Relaxed crystal structures

Pt3Te (I4/mmm), relaxed in r2SCAN+D4:
{"group": "I4/mmm", "cell": {"a": 3.942, "c": 19.901}, "sites": [["Pt", "2a", 0, 0, 0], ["Pt", "2b", 0, 0, 0.5], ["Pt", "8g", 0, 0.5, 0.102], ["Te", "4e", 0, 0, 0.1891]]}

Pt3Te (R-3), relaxed in r2SCAN+D4:
{"group": "R-3", "cell": {"a": 4.709, "c": 25.394}, "sites": [["Pt", "18f", 0.338, -0.0005, 0.0481], ["Te", "6c", 0, 0, 0.1303]]}

Pt7Te2 (R32), relaxed in r2SCAN+D4:
{"group": "R32", "cell": {"a": 4.839, "c": 22.706}, "sites": [["Pt", "9d", 0.3412, 0, 0], ["Pt", "6c", 0, 0, 0.4405], ["Pt", "6c", 0, 0, 0.2318], ["Te", "6c", 0, 0, 0.1143]]}

Pt2Te (P-3m1), relaxed in r2SCAN+D4:
{"group": "P-3m1", "cell": {"a": 4.287, "c": 7.894}, "sites": [["Pt", "2c", 0, 0, 0.2041], ["Pt", "2d", "1/3", "2/3", 0.9435], ["Te", "2d", "1/3", "2/3", 0.3142]]}

PtTe4 (P4/nbm), relaxed in r2SCAN+D4:
{"group": "P4/nbm", "origin": 1, "cell": {"a": 6.287, "c": 7.064}, "sites": [["Pt", "2a", 0, 0, 0], ["Te", "8m", 0.1628, 0.6628, 0.2402]]}

PtTe5 (P-3m1), relaxed in r2SCAN+D4:
{"group": "P-3m1", "cell": {"a": 4.121, "c": 11.826}, "sites": [["Pt", "1a", 0, 0, 0], ["Te", "2d", "1/3", "2/3", 0.1122], ["Te", "2d", "1/3", "2/3", 0.6581], ["Te", "1b", 0, 0, 0.5]]}
